Relaxed surfaces of Ti2NbO6 (Cmmm)

Miller indices refer to the conventional cell with roughly a = 6.6 Å, b = 6.7 Å, c = 9.0 Å. A slab's termination, or an adsorbate's site, needn't be the most stable one. Unless it was free, the lattice is the bulk crystal's, which may come from another functional.

A (010) slab (16 Nb, 96 O and 32 Ti atoms, net moment 11.7 μB), relaxed in r2SCAN:
144
Lattice="11.1286 0 0 -3.3469 10.6134 0 0 0 27.4781" pbc="T T F"
O 5.563 0.001 7.363
O 3.123 1.793 7.39
O 0.771 3.517 7.39
O -1.673 5.306 7.363
O 7.012 7.096 7.388
O 4.659 8.821 7.388
Nb 4.317 0.915 8.482
Nb -0.425 4.392 8.482
Nb 8.208 6.22 8.48
Nb 3.464 9.699 8.48
O 7.96 0.773 8.595
O 0.758 1.034 8.567
O 5.586 2.515 8.596
Ti 1.945 2.653 8.584
O 9.438 2.789 8.596
O 3.136 4.277 8.561
O 7.064 4.53 8.595
O 0.719 6.083 8.596
O 4.645 6.336 8.559
O -1.656 7.824 8.595
Ti 5.836 7.96 8.578
O 2.196 8.099 8.595
O 7.023 9.579 8.564
O -0.179 9.84 8.596
Ti 9.975 0.845 8.928
Ti 5.047 4.459 8.921
Ti 2.734 6.155 8.921
Ti -2.194 9.767 8.928
Ti 7.512 2.652 8.976
Ti 0.27 7.962 8.976
O 5.564 0 9.969
O 3.156 1.768 9.965
O 0.737 3.541 9.965
O -1.673 5.307 9.969
O 7.046 7.071 9.963
O 4.625 8.846 9.963
O 9.881 0.914 10.757
O 7.51 2.653 10.777
O 5.116 4.41 10.754
O 2.667 6.206 10.754
O 0.272 7.96 10.777
O -2.1 9.698 10.757
Ti 5.564 0 11.841
Ti -1.674 5.307 11.841
Ti 3.098 1.81 11.898
Ti 0.795 3.498 11.898
Ti 6.989 7.114 11.893
Ti 4.683 8.805 11.893
O 7.519 0.184 12.026
O 1.158 1.579 12.02
O 5.15 1.921 12.023
O 9.866 3.385 12.026
O 2.729 3.722 12.034
O 7.501 5.125 12.022
O 0.283 5.489 12.023
O 5.056 6.896 12.028
O -2.085 7.226 12.026
O 2.632 8.695 12.022
O 6.621 9.031 12.017
O 0.261 10.427 12.026
Ti 0 0 12.105
Ti 3.891 5.307 12.117
Nb 6.233 3.588 12.236
Nb 1.547 7.024 12.236
Nb 8.784 1.721 12.251
Nb -1 8.894 12.251
O 7.507 2.655 13.426
O 0.274 7.958 13.426
O 9.922 0.881 13.506
O 5.096 4.426 13.501
O 2.689 6.192 13.501
O -2.144 9.727 13.506
O 3.147 1.768 13.977
O 0.74 3.533 13.977
O 7.043 7.079 13.972
O 4.633 8.846 13.972
O 5.562 0.002 14.052
O -1.671 5.305 14.052
Nb 4.289 0.936 15.242
Nb -0.397 4.372 15.242
Nb 8.181 6.239 15.227
Nb 3.489 9.679 15.227
O 0.78 1.064 15.45
Ti 1.945 2.653 15.361
O 3.107 4.238 15.444
Ti 5.836 7.96 15.373
O 7.921 0.733 15.453
O 5.553 2.471 15.455
O 9.464 2.835 15.456
O 7.098 4.575 15.452
O 0.686 6.039 15.455
O 4.678 6.381 15.459
O -1.683 7.775 15.453
O 2.228 8.146 15.452
O 6.997 9.543 15.461
O -0.143 9.878 15.456
Ti 9.976 0.846 15.585
Ti 7.51 2.653 15.637
Ti 5.041 4.461 15.58
Ti 2.738 6.15 15.58
Ti 0.272 7.96 15.637
Ti -2.194 9.768 15.585
O 5.564 -0.001 16.701
O 3.169 1.754 16.724
O 0.72 3.55 16.724
O -1.674 5.307 16.701
O 7.084 7.046 16.721
O 4.59 8.875 16.721
O 9.919 0.889 17.515
O 7.509 2.653 17.509
O 5.099 4.419 17.513
O 2.68 6.192 17.513
O 0.272 7.96 17.509
O -2.135 9.727 17.515
Ti 9.453 5.308 18.502
Ti 6.99 7.114 18.55
Ti 4.683 8.806 18.55
Ti 2.219 10.611 18.502
Ti 3.102 1.805 18.558
Ti 0.789 3.501 18.558
Ti 0 0 18.9
O 7.492 0.136 18.883
O 1.191 1.624 18.919
O 5.117 1.876 18.882
O 9.901 3.43 18.883
O 2.7 3.682 18.917
O 7.526 5.171 18.882
Ti 3.891 5.306 18.894
O 0.25 5.444 18.882
O 5.078 6.925 18.911
O -2.124 7.186 18.883
O 2.668 8.733 18.882
O 6.595 8.994 18.914
O 0.293 10.474 18.883
Nb 8.756 1.74 18.998
Nb 6.261 3.568 18.996
Nb 1.519 7.044 18.996
Nb -0.974 8.874 18.998
O 9.953 0.864 20.09
O 7.509 2.654 20.115
O 5.065 4.442 20.088
O 2.713 6.167 20.088
O 0.273 7.959 20.115
O -2.169 9.752 20.09

A (100) slab (16 Nb, 96 O and 32 Ti atoms, net moment 7.8 μB), relaxed in r2SCAN with the first 60 atoms held:
144
Lattice="11.1796 0 0 -3.2299 10.7029 0 0 0 27.2267" pbc="T T F"
O 2.4 0.689 11.968
Nb 4.333 0.934 11.968
Ti 10.007 0.865 11.969
O 6.377 1.059 11.968
O -0.033 2.496 11.968
Ti 1.988 2.676 11.968
Ti 7.578 2.676 11.968
O 4.009 2.856 11.969
O 8.778 4.293 11.969
Nb -0.357 4.418 11.968
Ti 5.148 4.487 11.968
O 1.576 4.663 11.969
O 6.369 6.045 11.97
Ti 2.809 6.225 11.968
Nb 8.311 6.283 11.968
O -0.828 6.411 11.968
O 3.947 7.844 11.97
Ti 0.373 8.028 11.968
Ti 5.963 8.028 11.968
O 7.978 8.211 11.967
O 1.574 9.644 11.969
Ti -2.063 9.831 11.969
Nb 3.614 9.772 11.968
O 5.556 10.01 11.967
O 8.773 1.786 13.248
O 6.384 3.564 13.249
O 1.567 7.141 13.249
O -0.825 8.915 13.248
O 0.001 0.001 13.251
O 3.975 5.352 13.256
O 4.396 0.887 13.978
O 1.988 2.677 13.97
O -0.421 4.465 13.978
O 8.37 6.242 13.979
O 5.963 8.028 13.976
O 3.558 9.817 13.979
Ti 0.001 0.001 15.258
Ti 5.59 0.001 15.258
O 2.016 0.184 15.257
O 6.791 1.617 15.259
Nb 8.832 1.745 15.258
Ti 3.155 1.804 15.259
O -0.406 1.983 15.257
O 4.387 3.365 15.258
Ti 0.815 3.541 15.259
Nb 6.321 3.61 15.258
O 8.365 3.736 15.258
O 1.954 5.172 15.258
Ti -1.614 5.352 15.258
Ti 3.975 5.352 15.258
O 5.997 5.532 15.259
O -0.414 6.969 15.259
Nb 1.63 7.094 15.258
Ti 7.135 7.163 15.258
O 3.564 7.339 15.259
O 8.357 8.721 15.26
Ti 4.796 8.901 15.258
Nb -0.881 8.959 15.258
O 1.16 9.087 15.258
O 5.935 10.52 15.26
O 1.982 2.669 7.436
O 5.969 8.036 7.436
O 4.391 0.901 7.464
O -0.406 4.464 7.464
O 8.358 6.241 7.466
O 3.561 9.805 7.466
O 1.984 0.134 8.43
O 6.843 1.663 8.395
O -0.445 1.938 8.43
O 4.403 3.436 8.409
O 8.336 3.673 8.395
O 2.018 5.208 8.409
O 5.932 5.496 8.407
O -0.385 7.032 8.395
O 3.548 7.267 8.407
O 8.395 8.767 8.432
O 1.108 9.042 8.395
O 5.967 10.57 8.432
Ti 5.589 0.001 8.478
Ti 3.172 1.816 8.514
Ti 0.822 3.561 8.514
Ti -1.614 5.351 8.478
Ti 7.128 7.143 8.514
Ti 4.779 8.888 8.514
Ti 0.001 0.002 8.784
Nb 8.829 1.746 8.765
Nb 6.328 3.605 8.764
Ti 3.975 5.352 8.78
Nb 1.623 7.1 8.764
Nb -0.879 8.957 8.765
O 4.405 0.885 9.998
O 1.992 2.682 9.978
O -0.425 4.473 9.998
O 8.373 6.233 10.001
O 5.958 8.022 9.978
O 3.548 9.816 10.001
O 0.002 0.003 10.59
O 8.768 1.79 10.606
O 6.392 3.559 10.601
O 3.974 5.35 10.602
O 1.561 7.148 10.601
O -0.819 8.912 10.606
O 4.402 0.88 16.625
O 1.989 2.678 16.624
O -0.429 4.469 16.625
O 8.375 6.238 16.621
O 5.961 8.026 16.637
O 3.552 9.82 16.621
O 0.005 0.006 17.249
O 8.77 1.796 17.226
O 6.388 3.555 17.229
O 3.971 5.347 17.249
O 1.558 7.143 17.229
O -0.815 8.915 17.226
Ti 1.988 2.676 18.447
Ti 5.962 8.027 18.443
Nb 4.34 0.928 18.463
Nb -0.365 4.423 18.463
Nb 8.313 6.282 18.462
Nb 3.613 9.774 18.462
Ti 10.014 0.885 18.712
Ti 7.577 2.677 18.749
Ti 5.141 4.467 18.712
Ti 2.792 6.212 18.712
Ti 0.374 8.027 18.749
Ti -2.046 9.843 18.712
O 2.415 0.761 18.82
O 6.348 0.996 18.831
O 0.031 2.532 18.82
O 3.945 2.82 18.818
O 8.807 4.356 18.832
O 1.56 4.592 18.818
O 6.408 6.09 18.796
O -0.88 6.365 18.831
O 3.979 7.894 18.796
O 7.946 8.161 18.795
O 1.626 9.689 18.832
O 5.518 9.965 18.795
O 8.785 1.787 19.761
O 6.369 3.565 19.762
O 3.981 5.359 19.79
O 1.572 7.128 19.762
O -0.827 8.927 19.761
O 7.944 10.695 19.791

A (001) slab (8 Nb, 48 O and 16 Ti atoms, net moment 3.7 μB), relaxed in r2SCAN:
72
Lattice="4.6837 0 0 -0.1214 9.3654 0 0 0 32.7295" pbc="T T F"
O 3.275 3.382 7.494
O 1.287 5.984 7.494
Ti -0.061 4.683 7.812
O 3.628 0.947 8.894
Ti 2.558 2.515 8.912
O 0.942 3.552 8.929
O 3.621 5.814 8.929
Ti 2.004 6.85 8.912
O 0.934 8.418 8.894
Nb 0 0 10.094
O 1.398 1.401 10.399
Nb -0.061 4.683 10.414
O 3.164 7.964 10.399
O 3.227 3.273 10.457
O 1.336 6.093 10.457
O 3.753 0.915 11.874
Ti 2.253 2.21 11.914
O 0.942 3.7 11.925
O 3.621 5.665 11.925
Ti 2.31 7.155 11.914
O 0.809 8.45 11.874
Nb 0 0 13.362
O 1.425 1.411 13.411
O 3.228 3.235 13.36
Nb -0.061 4.683 13.363
O 1.335 6.131 13.36
O 3.137 7.955 13.411
O 3.77 0.93 14.869
Ti 2.361 2.393 14.92
O 0.883 3.778 14.885
O 3.68 5.587 14.885
Ti 2.201 6.972 14.92
O 0.792 8.435 14.869
O 1.41 1.426 16.342
O 3.153 7.939 16.342
Ti 0 0 16.361
O 3.213 3.256 16.387
Ti -0.061 4.683 16.368
O 1.349 6.109 16.387
O 3.74 0.904 17.844
Ti 2.262 2.29 17.809
Ti 2.3 7.076 17.809
O 0.822 8.461 17.844
O 0.853 3.752 17.86
O 3.709 5.613 17.86
O 3.198 3.272 19.318
O 1.365 6.094 19.318
Nb 0 0 19.366
O 1.395 1.448 19.369
Nb -0.061 4.683 19.368
O 3.167 7.917 19.369
O 3.681 0.982 20.804
Ti 2.37 2.472 20.816
Ti 2.192 6.893 20.816
O 0.881 8.383 20.804
O 0.87 3.767 20.855
O 3.692 5.598 20.855
Nb 0 0 22.315
O 1.396 1.41 22.272
O 3.225 3.281 22.33
O 1.337 6.084 22.33
O 3.166 7.955 22.272
Nb -0.061 4.683 22.636
O 3.681 1.131 23.8
Ti 2.065 2.168 23.817
O 0.995 3.736 23.835
O 3.567 5.629 23.835
Ti 2.498 7.198 23.817
O 0.882 8.234 23.8
Ti 0 0 24.917
O 1.348 1.302 25.234
O 3.215 8.064 25.234

A (110) slab (12 Nb, 72 O and 24 Ti atoms, net moment 7.7 μB), relaxed in r2SCAN with the first 48 atoms held:
108
Lattice="9.3662 0 0 -4.6831 8.9748 0 0 0 28.3532" pbc="T T F"
O 3.722 1.508 11.595
O 8.406 1.515 11.597
O -0.939 4.488 11.575
O 3.744 4.487 11.575
O -0.961 7.467 11.595
O 3.723 7.459 11.597
O 1.406 0 12.073
O 6.094 0 12.077
O 1.412 3 12.078
O 6.094 2.997 12.081
O 1.411 5.978 12.081
O 6.095 5.975 12.078
Ti 2.315 1.457 12.987
Ti 6.99 1.457 12.993
Ti 2.311 4.487 12.99
Ti 6.994 4.487 12.99
Ti -2.368 7.518 12.987
Ti 2.307 7.518 12.993
O 3.212 0 13.903
O 7.899 0 13.906
O -1.473 3 13.902
O 3.211 2.997 13.899
O -1.472 5.978 13.899
O 3.211 5.975 13.902
O 0.899 1.515 14.383
O 5.583 1.508 14.385
O 0.879 4.488 14.405
O 5.562 4.487 14.405
O -3.784 7.459 14.383
O 0.9 7.467 14.385
Ti 4.622 0 15.332
Ti 9.305 0 15.332
Nb -0.061 2.921 15.332
Nb 4.622 2.925 15.332
Nb -0.061 6.049 15.332
Nb 4.622 6.054 15.332
O 3.661 1.508 16.278
O 8.345 1.515 16.28
O -1 4.488 16.258
O 3.683 4.487 16.258
O -1.022 7.467 16.278
O 3.662 7.459 16.28
O 1.345 0 16.757
O 6.033 0 16.76
O 1.351 3 16.761
O 6.033 2.997 16.764
O 1.35 5.978 16.764
O 6.034 5.975 16.761
O 1.77 0 7.373
O 6.438 0 7.381
O 1.773 2.98 7.38
O 6.453 2.981 7.386
O -2.91 5.995 7.38
O 1.77 5.994 7.386
Ti 2.276 1.479 8.339
Ti 6.954 1.473 8.347
Ti 2.25 4.488 8.317
Ti 6.933 4.486 8.317
Ti -2.407 7.496 8.339
Ti 2.27 7.502 8.347
O 3.46 3.001 9.141
O -1.224 5.973 9.141
O 3.444 0 9.17
O 8.131 0 9.162
O -1.23 3.009 9.151
O 3.453 5.966 9.151
O 1.035 1.495 9.702
O 5.719 1.478 9.713
O 1.042 4.482 9.707
O 5.725 4.493 9.707
O -3.648 7.479 9.702
O 1.036 7.497 9.713
Ti 4.649 0 10.628
Ti 9.354 0 10.614
Nb 4.664 2.944 10.646
Nb -0.019 6.031 10.646
Nb -0.027 2.932 10.655
Nb 4.656 6.043 10.655
Ti 2.228 4.49 17.59
Ti 6.911 4.485 17.59
Ti 2.28 1.416 17.66
Ti 6.96 1.412 17.667
Ti -2.403 7.558 17.66
Ti 2.277 7.562 17.667
O 3.319 0 18.638
O 8.004 0 18.641
O -1.4 3.015 18.625
O 3.283 3.016 18.623
O -1.4 5.959 18.623
O 3.283 5.96 18.625
O 1.056 1.509 19.213
O 5.738 1.507 19.219
O 1.067 4.488 19.186
O 5.751 4.486 19.186
O -3.627 7.466 19.213
O 1.055 7.468 19.219
Ti 4.57 0 19.958
Ti 9.259 0 19.958
Nb -0.131 2.957 19.952
Nb 4.549 2.957 19.952
Nb -0.134 6.018 19.952
Nb 4.552 6.018 19.952
O -0.661 1.487 20.998
O 4.016 1.487 20.998
O -0.667 7.488 20.998
O 4.022 7.487 20.998
O -0.545 4.488 21.07
O 4.138 4.487 21.07

A (112) slab (16 Nb, 96 O and 32 Ti atoms, net moment 7.9 μB), relaxed in r2SCAN with the first 56 atoms held:
144
Lattice="9.3662 0 0 -4.5616 12.9723 0 0 0 28.0937" pbc="T T F"
Ti -2.246 10.276 11.634
Ti 2.429 10.271 11.638
O -0.879 5.817 11.71
O 3.804 5.817 11.709
O -3.156 11.943 12.054
O 1.532 11.941 12.057
O 3.272 3.108 12.241
O 7.954 3.108 12.245
Nb 0.061 7.567 12.196
Nb 4.744 7.57 12.199
O 1.022 9.231 12.564
O 5.704 9.227 12.558
Ti 2.372 4.795 12.688
Ti 7.055 4.795 12.688
O 3.722 0.36 12.812
O 8.406 0.364 12.819
O 1.472 6.483 13.135
O 6.156 6.483 13.131
Nb 0 2.021 13.177
Nb 4.683 2.024 13.181
O -1.35 10.622 13.32
O 3.338 10.62 13.322
O 0.939 3.774 13.667
O 5.622 3.773 13.667
Ti -2.246 12.292 13.738
Ti 2.429 12.287 13.742
O -0.9 7.864 13.874
O 3.784 7.858 13.87
O 1.412 1.043 14.223
O 6.094 1.039 14.223
Ti 0.061 9.591 14.308
Ti 4.744 9.591 14.308
O -1.411 5.17 14.393
O 3.271 5.166 14.393
O -3.662 11.324 14.746
O 1.022 11.318 14.742
O 3.744 2.435 14.949
O 8.427 2.436 14.95
Ti -2.307 6.894 14.874
Ti 2.368 6.89 14.879
O 1.471 8.559 15.297
O 6.15 8.562 15.294
Nb 0 4.185 15.436
Nb 4.683 4.188 15.439
O -1.35 12.699 15.481
O 3.332 12.698 15.485
O 0.961 5.849 15.804
O 5.643 5.845 15.798
Ti 2.311 1.414 15.928
Ti 6.994 1.414 15.928
O -0.9 9.951 16.052
O 3.784 9.954 16.059
O 1.411 3.101 16.376
O 6.095 3.101 16.372
Nb 0.061 11.615 16.421
Nb 4.744 11.612 16.418
O 3.542 1.886 7.408
O 8.225 1.882 7.411
O -1.128 12.062 7.904
O 3.554 12.06 7.904
O 0.567 4.846 8.104
O 5.253 4.846 8.106
Ti -0.067 3.062 8.238
Ti 4.618 3.062 8.239
O -0.868 9.282 8.449
Ti 2.595 0.619 8.53
Ti 7.276 0.616 8.534
O 3.81 9.28 8.452
O 1.399 2.24 8.884
O 6.083 2.238 8.883
O -1.443 6.574 9.024
O 3.245 6.575 9.025
Nb -0.038 10.916 8.996
Nb 4.645 10.915 8.995
O -3.51 12.573 9.243
O 1.174 12.57 9.247
Ti -2.085 8.294 9.485
Ti 2.597 8.294 9.488
O -0.964 3.736 9.677
O 3.719 3.739 9.677
Nb -0.023 5.606 9.739
Nb 4.663 5.607 9.741
O -3.17 9.892 9.739
O 1.51 9.888 9.746
O 3.391 1.055 10.079
O 8.076 1.051 10.082
O 0.967 7.185 10.308
O 5.649 7.189 10.315
Ti 2.268 2.822 10.612
Ti 6.949 2.824 10.615
O -0.845 11.276 10.636
O 3.837 11.271 10.636
O 1.427 4.455 10.937
O 6.11 4.461 10.937
Ti -4.442 12.949 11.045
O -1.302 8.572 11.118
O 3.379 8.568 11.122
Ti 0.24 12.959 11.058
O 1.001 1.701 11.524
O 5.685 1.701 11.519
O -1.347 7.217 16.537
O 3.338 7.21 16.533
O 0.949 0.391 16.889
O 5.641 0.384 16.889
Ti -2.211 8.889 16.938
Ti 2.475 8.886 16.938
O -0.987 4.419 17.157
O 3.699 4.415 17.155
Ti -0.095 6.106 17.455
Ti 4.591 6.109 17.459
O -3.235 10.608 17.48
O 1.45 10.607 17.469
O 7.872 1.718 17.748
O 3.184 1.715 17.756
O 1.052 7.886 17.996
O 5.735 7.887 17.994
Ti 2.284 3.34 18.31
Ti 6.97 3.339 18.308
O -0.93 11.969 18.301
O 3.752 11.988 18.314
O 1.353 5.164 18.388
O 6.035 5.165 18.388
Nb 0.149 0.709 18.58
Nb 4.827 0.703 18.577
O -1.307 9.298 18.868
O 3.378 9.302 18.866
O 0.834 2.384 19.045
O 5.52 2.38 19.033
Ti -2.378 10.983 19.048
Ti 2.31 10.985 19.041
O -0.993 6.643 19.222
O 3.689 6.646 19.224
Nb 0.273 8.345 19.6
Nb 4.956 8.343 19.601
O -3.281 12.562 19.604
O 1.39 12.561 19.604
Ti 2.26 5.738 19.837
Ti 6.945 5.737 19.838
O 2.869 4.01 19.939
O 7.551 4.009 19.94
O 1.14 9.844 20.193
O 5.821 9.843 20.199
O 1.166 6.986 20.698
O 5.851 6.986 20.697

A (112) slab (16 Nb, 96 O and 32 Ti atoms, net moment 9.9 μB), relaxed in r2SCAN with the first 62 atoms held:
144
Lattice="9.3662 0 0 -4.5616 12.9723 0 0 0 28.6125" pbc="T T F"
Ti -2.246 10.276 11.634
Ti 2.429 10.271 11.638
O -0.879 5.817 11.71
O 3.804 5.817 11.709
O -3.156 11.943 12.054
O 1.532 11.941 12.057
O 3.272 3.108 12.241
O 7.954 3.108 12.245
Nb 0.061 7.567 12.196
Nb 4.744 7.57 12.199
O 1.022 9.231 12.564
O 5.704 9.227 12.558
Ti 2.372 4.795 12.688
Ti 7.055 4.795 12.688
O 3.722 0.36 12.812
O 8.406 0.364 12.819
O 1.472 6.483 13.135
O 6.156 6.483 13.131
Nb 0 2.021 13.177
Nb 4.683 2.024 13.181
O -1.35 10.622 13.32
O 3.338 10.62 13.322
O 0.939 3.774 13.667
O 5.622 3.773 13.667
Ti -2.246 12.292 13.738
Ti 2.429 12.287 13.742
O -0.9 7.864 13.874
O 3.784 7.858 13.87
O 1.412 1.043 14.223
O 6.094 1.039 14.223
Ti 0.061 9.591 14.308
Ti 4.744 9.591 14.308
O -1.411 5.17 14.393
O 3.271 5.166 14.393
O -3.662 11.324 14.746
O 1.022 11.318 14.742
O 3.744 2.435 14.949
O 8.427 2.436 14.95
Ti -2.307 6.894 14.874
Ti 2.368 6.89 14.879
O 1.471 8.559 15.297
O 6.15 8.562 15.294
Nb 0 4.185 15.436
Nb 4.683 4.188 15.439
O -1.35 12.699 15.481
O 3.332 12.698 15.485
O 0.961 5.849 15.804
O 5.643 5.845 15.798
Ti 2.311 1.414 15.928
Ti 6.994 1.414 15.928
O -0.9 9.951 16.052
O 3.784 9.954 16.059
O 1.411 3.101 16.376
O 6.095 3.101 16.372
Nb 0.061 11.615 16.421
Nb 4.744 11.612 16.418
O -1.41 7.241 16.56
O 3.277 7.238 16.562
O 0.879 0.392 16.908
O 5.562 0.392 16.907
Ti -2.307 8.91 16.978
Ti 2.368 8.906 16.983
O 8.369 1.86 7.43
O 3.614 12.051 7.946
O -1.083 12.172 7.88
O 0.607 4.826 8.097
Ti 0.075 3.006 8.234
O 3.774 9.231 8.426
O -0.937 9.333 8.464
Ti 7.236 0.677 8.569
O 1.685 2.166 8.587
Ti 2.443 0.411 8.766
O 6.236 2.253 8.906
O -1.401 6.565 9.048
O 3.366 6.568 8.98
Nb 4.537 10.818 9.013
Nb -0.042 10.874 8.973
O 1.191 12.575 9.264
O -3.549 12.497 9.381
O 3.809 3.814 9.541
Ti 2.548 8.206 9.511
Ti -2.189 8.213 9.561
O -0.85 3.677 9.703
Nb 0.012 5.541 9.746
O 1.506 9.88 9.72
O -3.199 9.882 9.764
Nb 4.501 5.46 9.985
O 8.077 1.035 10.115
O 3.372 1.022 10.184
O 0.989 7.181 10.305
O 5.668 7.188 10.349
Ti 2.426 2.841 10.466
Ti 6.912 2.801 10.462
O -0.842 11.279 10.601
O 3.826 11.264 10.67
O 1.493 4.533 10.939
O 6.146 4.477 10.912
Ti 4.828 0.016 11.068
O 3.329 8.512 11.138
O -1.313 8.569 11.125
Ti 0.097 0.051 11.162
O 5.697 1.732 11.529
O 0.989 1.773 11.454
O 3.672 4.478 17.085
O -0.989 4.44 17.169
Ti -0.099 6.156 17.451
O -3.251 10.618 17.489
O 1.476 10.667 17.483
Ti 4.538 6.204 17.56
O 3.224 1.735 17.704
O 7.873 1.674 17.674
O 0.977 7.911 17.944
O 5.65 7.909 18.016
Ti 6.948 3.374 18.147
Ti 2.453 3.41 18.156
O -0.86 12.003 18.272
O 3.816 12 18.305
O 5.993 5.192 18.435
O 1.289 5.172 18.505
Nb 4.867 0.754 18.629
O -1.355 9.302 18.847
Nb -0.011 0.666 18.867
O 0.854 2.53 18.912
O 3.296 9.306 18.907
O 5.562 2.392 19.077
Ti -2.374 10.963 19.057
Ti 2.251 10.98 19.11
O -1.013 6.689 19.232
O 3.617 6.609 19.358
Nb 4.845 8.307 19.642
Nb 0.273 8.369 19.604
O -3.16 12.619 19.565
O 1.444 12.617 19.636
O 3.134 3.958 19.71
Ti 6.926 5.803 19.851
O 7.68 4.049 20.031
Ti 2.125 5.529 20.052
O 5.75 9.853 20.147
O 1.023 9.954 20.204
Ti -0.077 3.202 20.378
O 8.758 1.386 20.517
O 5.891 7.016 20.738
O 1.19 7.131 20.67
O 0.998 4.348 21.186

A (113) slab (12 Nb, 72 O and 24 Ti atoms, net moment 4.6 μB), relaxed in r2SCAN with the first 36 atoms held:
108
Lattice="4.6837 0 0 -0.1821 16.6702 0 0 0 28.9363" pbc="T T F"
O 3.213 2.742 12.44
O 3.664 5.558 12.449
O 3.151 8.302 12.432
O 3.623 11.09 12.447
O 3.09 13.85 12.446
O 3.541 16.653 12.475
Nb 4.502 15.097 13.15
Ti 2.308 1.192 13.178
Ti 4.623 3.946 13.209
Ti 2.254 6.7 13.24
Ti 2.19 12.281 13.209
Nb 4.562 9.465 13.268
O 0.839 7.91 13.943
O 0.898 2.335 13.969
O 1.35 5.15 13.978
O 1.29 10.713 13.972
O 0.757 13.473 13.971
O 1.229 16.26 13.986
O 3.209 1.128 14.965
O 3.664 3.934 14.991
O 3.156 6.692 14.963
O 3.602 9.507 14.963
O 3.087 12.247 14.956
O 3.563 15.035 14.969
Nb 4.623 2.371 15.674
Ti 2.254 5.132 15.695
Ti 4.562 7.892 15.73
Ti 2.129 16.227 15.73
Ti 2.187 10.653 15.765
Nb 4.502 13.413 15.786
O 0.878 0.749 16.491
O 1.353 3.537 16.504
O 0.839 6.278 16.497
O 1.285 9.093 16.497
O 0.777 11.851 16.469
O 1.232 14.657 16.495
O 3.705 3.101 7.408
O 3.362 0.331 7.466
O 3.354 5.849 7.455
O 3.589 8.711 7.504
O 3.224 11.494 7.494
O 3.467 14.27 7.473
Ti 2.535 9.935 8.202
Ti 4.247 12.864 8.203
Nb 4.504 1.662 8.3
Ti 2.541 4.361 8.283
Nb 4.522 7.068 8.328
Ti 2.339 15.602 8.304
O 0.973 0.008 8.832
O 1.421 2.765 8.841
O 1.038 5.463 8.809
O 1.312 8.376 8.901
O 0.786 11.155 8.926
O 1.242 13.922 8.931
O 3.59 12.718 9.944
O 3.718 1.592 9.969
O 3.284 4.292 9.951
O 3.544 7.199 10.004
O 3.14 9.912 9.964
O 3.094 15.471 9.958
Nb -0.012 5.608 10.628
Nb -0.03 11.108 10.601
Ti 2.084 13.865 10.607
Ti 2.15 8.324 10.681
Ti -0.109 16.637 10.69
Ti 2.188 2.77 10.78
O 0.808 9.546 11.446
O 0.791 15.027 11.448
O 1.382 1.147 11.45
O 0.899 3.943 11.461
O 1.312 6.77 11.478
O 1.283 12.314 11.459
O 3.686 2.295 17.494
O 3.186 5.069 17.47
O 3.603 7.903 17.468
O 3.124 10.693 17.484
O 3.532 13.486 17.496
O 3.036 16.199 17.476
Ti 2.311 9.08 18.16
Ti 4.43 11.88 18.243
Nb 4.528 0.731 18.336
Ti 2.351 3.515 18.261
Nb 4.513 6.242 18.301
Ti 2.23 14.644 18.325
O 0.946 4.642 18.929
O 1.356 1.931 18.975
O 1.219 7.546 18.987
O 0.785 10.251 18.97
O 1.23 13.038 18.982
O 0.723 15.792 18.996
O 3.703 0.693 20.009
O 3.184 3.473 20.028
O 3.076 14.589 20.018
O 3.467 6.371 20.131
O 3.084 9.075 20.1
O 3.532 11.83 20.103
Nb -0.011 4.77 20.613
Ti 1.972 7.482 20.65
Nb 0.006 10.18 20.642
Ti 1.989 12.913 20.632
Ti 1.961 1.894 20.736
Ti 0.058 15.634 20.731
O 1.262 0.35 21.442
O 0.913 3.132 21.435
O 1.152 5.991 21.478
O 0.799 8.737 21.528
O 1.145 11.509 21.473
O 0.848 14.24 21.466

A (111) slab (8 Nb, 48 O and 16 Ti atoms, net moment 5.9 μB), relaxed in r2SCAN with the first 32 atoms held:
72
Lattice="4.6837 0 0 -0.0607 10.1229 0 0 0 30.2715" pbc="T T F"
Ti 4.623 2.166 11.681
Ti 2.251 7.228 11.681
O 3.664 3.942 11.824
O 3.148 8.971 11.8
O 1.35 2.827 12.948
O 0.817 7.882 12.934
Nb 4.562 9.695 13.034
Ti 2.254 4.539 13.079
O 3.664 1.268 13.219
O 3.151 6.33 13.177
O 1.353 0.17 14.334
O 0.839 5.237 14.291
Ti 2.254 1.956 14.427
Nb 4.562 6.922 14.481
O 3.156 3.673 14.569
O 3.623 8.74 14.578
O 0.839 2.55 15.693
O 1.29 7.653 15.713
Ti 4.562 4.332 15.832
Ti 2.19 9.394 15.832
O 3.151 1.011 15.952
O 3.602 6.114 15.971
O 1.285 4.991 17.095
O 0.757 10.048 17.086
Nb 4.562 1.742 17.184
Ti 2.187 6.709 17.238
O 3.087 8.494 17.33
O 3.602 3.427 17.373
O 0.777 7.397 18.445
O 1.29 2.334 18.488
Ti 2.187 4.125 18.585
Nb 4.502 9.092 18.631
O 1.723 3.487 7.303
O 0.514 8.646 7.341
O 3.516 1.451 7.439
O 3.495 6.462 7.459
Ti 2.41 5.059 7.899
Ti 4.549 0.109 8.002
Ti 2.375 2.345 8.636
Nb 4.626 7.453 8.724
O 1 5.75 8.838
O 1.327 0.729 8.861
O 3.354 4.032 9.057
O 3.551 9.116 9.118
O 0.967 3.1 10.115
O 1.304 8.13 10.136
O 3.316 1.462 10.287
O 3.647 6.543 10.3
Nb 0.014 4.726 10.433
Ti 2.244 9.937 10.395
O 0.925 0.411 11.57
O 1.351 5.509 11.589
O 3.572 0.751 18.67
O 3.14 5.853 18.683
Ti 2.354 1.579 19.842
Ti 4.422 6.534 19.875
O 0.914 4.783 20.049
O 3.347 3.17 20.109
O 3.425 8.261 20.143
O 0.925 10.039 20.233
O 1.195 2.361 21.204
O 1.058 7.283 21.19
O 3.157 0.424 21.385
O 3.471 5.517 21.431
Nb 4.615 3.912 21.566
Ti 2.161 8.839 21.567
Nb 0.159 0.936 21.991
Ti 2.02 6.206 22.301
O 4.066 2.522 22.8
O 0.956 4.858 22.915
O 2.757 7.74 22.924
O 0.983 9.819 22.939
